Relaxed surfaces of Ru4Pt3 (I4/mmm)

Miller indices refer to the conventional cell with roughly a = 2.7 Å, c = 27.5 Å. A slab's termination, or an adsorbate's site, needn't be the most stable one. Unless it was free, the lattice is the bulk crystal's, which may come from another functional.

A (001) slab (3 Pt and 4 Ru atoms), relaxed in RPBE:
7
Lattice="2.742 0 0 0 2.742 0 0 0 26.0525" pbc="T T F"
Pt 0 0 7.259
Ru 1.371 1.371 9.219
Ru 0 0 10.979
Pt 1.371 1.371 13.026
Ru 0 0 15.074
Ru 1.371 1.371 16.833
Pt 0 0 18.793

A (001) slab with H added as an adsorbate (1 H, 12 Pt and 16 Ru atoms), relaxed in RPBE with the first 20 atoms held:
29
Lattice="5.484 0 0 0 5.484 0 0 0 26.0525" pbc="T T F"
Pt 0 0 6.009
Pt 2.742 0 6.009
Pt 0 2.742 6.009
Pt 2.742 2.742 6.009
Ru 1.371 1.371 7.969
Ru 4.113 1.371 7.969
Ru 1.371 4.113 7.969
Ru 4.113 4.113 7.969
Ru 0 0 9.729
Ru 2.742 0 9.729
Ru 0 2.742 9.729
Ru 2.742 2.742 9.729
Pt 1.371 1.371 11.776
Pt 4.113 1.371 11.776
Pt 1.371 4.113 11.776
Pt 4.113 4.113 11.776
Ru 0 0 13.824
Ru 2.742 0 13.824
Ru 0 2.742 13.824
Ru 2.742 2.742 13.824
Ru 1.365 1.371 15.586
Ru 4.119 1.371 15.586
Ru 1.356 4.113 15.585
Ru 4.128 4.113 15.585
Pt 0 2.743 17.543
Pt 0 5.483 17.543
Pt 2.742 2.766 17.579
Pt 2.742 5.46 17.579
H 2.742 1.371 18.636

A (001) slab with H added as an adsorbate (1 H, 12 Pt and 16 Ru atoms), relaxed in RPBE with the first 20 atoms held:
29
Lattice="5.484 0 0 0 5.484 0 0 0 26.0525" pbc="T T F"
Pt 0 0 6.009
Pt 2.742 0 6.009
Pt 0 2.742 6.009
Pt 2.742 2.742 6.009
Ru 1.371 1.371 7.969
Ru 4.113 1.371 7.969
Ru 1.371 4.113 7.969
Ru 4.113 4.113 7.969
Ru 0 0 9.729
Ru 2.742 0 9.729
Ru 0 2.742 9.729
Ru 2.742 2.742 9.729
Pt 1.371 1.371 11.776
Pt 4.113 1.371 11.776
Pt 1.371 4.113 11.776
Pt 4.113 4.113 11.776
Ru 0 0 13.824
Ru 2.742 0 13.824
Ru 0 2.742 13.824
Ru 2.742 2.742 13.824
Ru 1.371 1.371 15.573
Ru 4.113 1.371 15.58
Ru 1.371 4.113 15.58
Ru 4.113 4.113 15.601
Pt 2.748 2.748 17.57
Pt 5.478 2.748 17.57
Pt 2.748 5.478 17.57
Pt 5.478 5.478 17.57
H 1.371 1.371 18.095

A (001) slab with H added as an adsorbate (1 H, 12 Pt and 16 Ru atoms), relaxed in RPBE with the first 20 atoms held:
29
Lattice="5.484 0 0 0 5.484 0 0 0 26.0525" pbc="T T F"
Pt 0 0 6.009
Pt 2.742 0 6.009
Pt 0 2.742 6.009
Pt 2.742 2.742 6.009
Ru 1.371 1.371 7.969
Ru 4.113 1.371 7.969
Ru 1.371 4.113 7.969
Ru 4.113 4.113 7.969
Ru 0 0 9.729
Ru 2.742 0 9.729
Ru 0 2.742 9.729
Ru 2.742 2.742 9.729
Pt 1.371 1.371 11.776
Pt 4.113 1.371 11.776
Pt 1.371 4.113 11.776
Pt 4.113 4.113 11.776
Ru 0 0 13.824
Ru 2.742 0 13.824
Ru 0 2.742 13.824
Ru 2.742 2.742 13.824
Ru 1.379 1.38 15.594
Ru 4.103 1.38 15.592
Ru 1.379 4.104 15.594
Ru 4.103 4.104 15.592
Pt 2.74 0 17.543
Pt 0 2.742 17.543
Pt 5.481 0 17.59
Pt 2.742 2.742 17.565
H 5.402 0 19.169

A (001) slab with OH added as an adsorbate (1 H, 1 O, 12 Pt and 16 Ru atoms), relaxed in RPBE with the first 20 atoms held:
30
Lattice="5.484 0 0 0 5.484 0 0 0 26.0525" pbc="T T F"
Pt 0 0 6.009
Pt 2.742 0 6.009
Pt 0 2.742 6.009
Pt 2.742 2.742 6.009
Ru 1.371 1.371 7.969
Ru 4.113 1.371 7.969
Ru 1.371 4.113 7.969
Ru 4.113 4.113 7.969
Ru 0 0 9.729
Ru 2.742 0 9.729
Ru 0 2.742 9.729
Ru 2.742 2.742 9.729
Pt 1.371 1.371 11.776
Pt 4.113 1.371 11.776
Pt 1.371 4.113 11.776
Pt 4.113 4.113 11.776
Ru 0 0 13.824
Ru 2.742 0 13.824
Ru 0 2.742 13.824
Ru 2.742 2.742 13.824
Ru 1.371 1.341 15.608
Ru 4.113 1.383 15.572
Ru 1.371 4.134 15.602
Ru 4.113 4.101 15.574
Pt 0.001 2.743 17.531
Pt 2.741 2.743 17.531
Pt 0.03 0.002 17.6
Pt 2.712 0.002 17.6
O 4.113 0.02 19.271
H 4.113 4.59 19.612

A (001) slab with OH added as an adsorbate (1 H, 1 O, 12 Pt and 16 Ru atoms), relaxed in RPBE with the first 20 atoms held:
30
Lattice="5.484 0 0 0 5.484 0 0 0 26.0525" pbc="T T F"
Pt 0 0 6.009
Pt 2.742 0 6.009
Pt 0 2.742 6.009
Pt 2.742 2.742 6.009
Ru 1.371 1.371 7.969
Ru 4.113 1.371 7.969
Ru 1.371 4.113 7.969
Ru 4.113 4.113 7.969
Ru 0 0 9.729
Ru 2.742 0 9.729
Ru 0 2.742 9.729
Ru 2.742 2.742 9.729
Pt 1.371 1.371 11.776
Pt 4.113 1.371 11.776
Pt 1.371 4.113 11.776
Pt 4.113 4.113 11.776
Ru 0 0 13.824
Ru 2.742 0 13.824
Ru 0 2.742 13.824
Ru 2.742 2.742 13.824
Ru 1.366 1.366 15.589
Ru 4.118 1.366 15.589
Ru 1.368 4.117 15.588
Ru 4.116 4.117 15.588
Pt 2.742 0.001 17.529
Pt 0 2.741 17.522
Pt 2.742 2.742 17.547
Pt 0 0.005 17.623
O 0 5.378 19.641
H 0 0.802 19.994

A (001) slab with N added as an adsorbate (1 N, 12 Pt and 16 Ru atoms), relaxed in RPBE with the first 20 atoms held:
29
Lattice="5.484 0 0 0 5.484 0 0 0 26.0525" pbc="T T F"
Pt 0 0 6.009
Pt 2.742 0 6.009
Pt 0 2.742 6.009
Pt 2.742 2.742 6.009
Ru 1.371 1.371 7.969
Ru 4.113 1.371 7.969
Ru 1.371 4.113 7.969
Ru 4.113 4.113 7.969
Ru 0 0 9.729
Ru 2.742 0 9.729
Ru 0 2.742 9.729
Ru 2.742 2.742 9.729
Pt 1.371 1.371 11.776
Pt 4.113 1.371 11.776
Pt 1.371 4.113 11.776
Pt 4.113 4.113 11.776
Ru 0 0 13.824
Ru 2.742 0 13.824
Ru 0 2.742 13.824
Ru 2.742 2.742 13.824
Ru 1.371 1.371 15.519
Ru 4.113 1.371 15.569
Ru 1.371 4.113 15.569
Ru 4.113 4.113 15.586
Pt 2.749 2.749 17.613
Pt 5.477 2.749 17.613
Pt 2.749 5.477 17.613
Pt 5.477 5.477 17.613
N 1.371 1.371 18.414

A (001) slab with N added as an adsorbate (1 N, 12 Pt and 16 Ru atoms), relaxed in RPBE with the first 20 atoms held:
29
Lattice="5.484 0 0 0 5.484 0 0 0 26.0525" pbc="T T F"
Pt 0 0 6.009
Pt 2.742 0 6.009
Pt 0 2.742 6.009
Pt 2.742 2.742 6.009
Ru 1.371 1.371 7.969
Ru 4.113 1.371 7.969
Ru 1.371 4.113 7.969
Ru 4.113 4.113 7.969
Ru 0 0 9.729
Ru 2.742 0 9.729
Ru 0 2.742 9.729
Ru 2.742 2.742 9.729
Pt 1.371 1.371 11.776
Pt 4.113 1.371 11.776
Pt 1.371 4.113 11.776
Pt 4.113 4.113 11.776
Ru 0 0 13.824
Ru 2.742 0 13.824
Ru 0 2.742 13.824
Ru 2.742 2.742 13.824
Ru 1.371 1.354 15.592
Ru 4.113 1.392 15.563
Ru 1.371 4.13 15.592
Ru 4.113 4.092 15.563
Pt 0.011 2.742 17.525
Pt 2.731 2.742 17.525
Pt 0.043 0 17.693
Pt 2.699 0 17.693
N 4.113 0 18.93

A (001) slab with O2H added as an adsorbate (1 H, 2 O, 12 Pt and 16 Ru atoms), relaxed in RPBE with the first 20 atoms held:
31
Lattice="5.484 0 0 0 5.484 0 0 0 26.0525" pbc="T T F"
Pt 0 0 6.009
Pt 2.742 0 6.009
Pt 0 2.742 6.009
Pt 2.742 2.742 6.009
Ru 1.371 1.371 7.969
Ru 4.113 1.371 7.969
Ru 1.371 4.113 7.969
Ru 4.113 4.113 7.969
Ru 0 0 9.729
Ru 2.742 0 9.729
Ru 0 2.742 9.729
Ru 2.742 2.742 9.729
Pt 1.371 1.371 11.776
Pt 4.113 1.371 11.776
Pt 1.371 4.113 11.776
Pt 4.113 4.113 11.776
Ru 0 0 13.824
Ru 2.742 0 13.824
Ru 0 2.742 13.824
Ru 2.742 2.742 13.824
Ru 1.373 1.372 15.581
Ru 4.11 1.374 15.579
Ru 1.354 4.116 15.595
Ru 4.131 4.118 15.598
Pt 2.744 2.741 17.538
Pt 2.741 5.482 17.519
Pt 5.481 0.003 17.623
Pt 0.003 2.747 17.552
O 0.007 0.216 19.658
O 0.01 1.629 20.036
H 4.559 1.755 20.303

A (001) slab with O2H added as an adsorbate (1 H, 2 O, 12 Pt and 16 Ru atoms), relaxed in RPBE with the first 20 atoms held:
31
Lattice="5.484 0 0 0 5.484 0 0 0 26.0525" pbc="T T F"
Pt 0 0 6.009
Pt 2.742 0 6.009
Pt 0 2.742 6.009
Pt 2.742 2.742 6.009
Ru 1.371 1.371 7.969
Ru 4.113 1.371 7.969
Ru 1.371 4.113 7.969
Ru 4.113 4.113 7.969
Ru 0 0 9.729
Ru 2.742 0 9.729
Ru 0 2.742 9.729
Ru 2.742 2.742 9.729
Pt 1.371 1.371 11.776
Pt 4.113 1.371 11.776
Pt 1.371 4.113 11.776
Pt 4.113 4.113 11.776
Ru 0 0 13.824
Ru 2.742 0 13.824
Ru 0 2.742 13.824
Ru 2.742 2.742 13.824
Ru 1.344 1.371 15.605
Ru 4.137 1.372 15.605
Ru 1.383 4.112 15.572
Ru 4.101 4.113 15.568
Pt 2.745 0.002 17.529
Pt 2.747 2.741 17.528
Pt 0.007 0.019 17.595
Pt 0.01 2.719 17.591
O 5.311 4.121 19.295
O 0.993 4.073 20.209
H 0.908 4.949 20.636

A (001) slab (3 Pt and 4 Ru atoms), relaxed in r2SCAN:
7
Lattice="2.7082 0 0 0 2.7082 0 0 0 25.9233" pbc="T T F"
Pt 0 0 7.261
Ru 1.354 1.354 9.197
Ru 0 0 10.938
Pt 1.354 1.354 12.962
Ru 0 0 14.985
Ru 1.354 1.354 16.726
Pt 0 0 18.663
